Relaxed surfaces of IrRh5Se8 (P2/m)

Miller indices refer to the conventional cell with roughly a = 10.9 Å, b = 11.4 Å, c = 6.6 Å, beta = 107.7°. A slab's termination, or an adsorbate's site, needn't be the most stable one. Unless it was free, the lattice is the bulk crystal's, which may come from another functional.

A (100) slab (3 Ir, 15 Rh and 24 Se atoms), relaxed in r2SCAN with the first 18 atoms held:
42
Lattice="6.5629 0 0 0 11.444 0 0 0 22.6228" pbc="T T F"
Se 1.421 5.722 9.583
Se 5.389 0 9.927
Se 2.052 1.798 10.033
Se 2.052 9.646 10.033
Rh 3.073 4.049 10.086
Rh 3.073 7.395 10.086
Se 5.322 3.347 10.187
Rh 5.597 5.722 10.231
Se 5.322 8.097 10.187
Ir 5.734 0 12.364
Se 5.995 2.384 12.415
Se 5.995 9.06 12.415
Rh 1.679 1.67 12.525
Rh 1.679 9.774 12.525
Se 2.702 3.916 12.571
Se 2.702 7.528 12.571
Se 5.931 5.722 12.678
Se 3.35 0 13.028
Se 1.024 3.324 6.987
Se 1.024 8.12 6.987
Rh 1.044 5.722 7.297
Se 1.052 0 7.411
Se 4.281 1.903 7.376
Se 4.281 9.541 7.376
Rh 3.184 4.285 7.485
Rh 3.184 7.159 7.485
Se 5.118 5.722 7.768
Rh 6.483 1.878 8.67
Rh 6.483 9.566 8.67
Ir 3.18 0 8.753
Rh 4.832 3.855 13.943
Rh 1.579 5.722 13.865
Rh 4.832 7.589 13.943
Se 6.178 0 14.821
Rh 1.543 1.431 15.139
Rh 1.543 10.013 15.139
Se 0.471 3.788 15.234
Se 3.711 5.722 15.197
Se 0.471 7.657 15.234
Ir 3.687 0 15.323
Se 3.728 2.393 15.651
Se 3.728 9.052 15.651
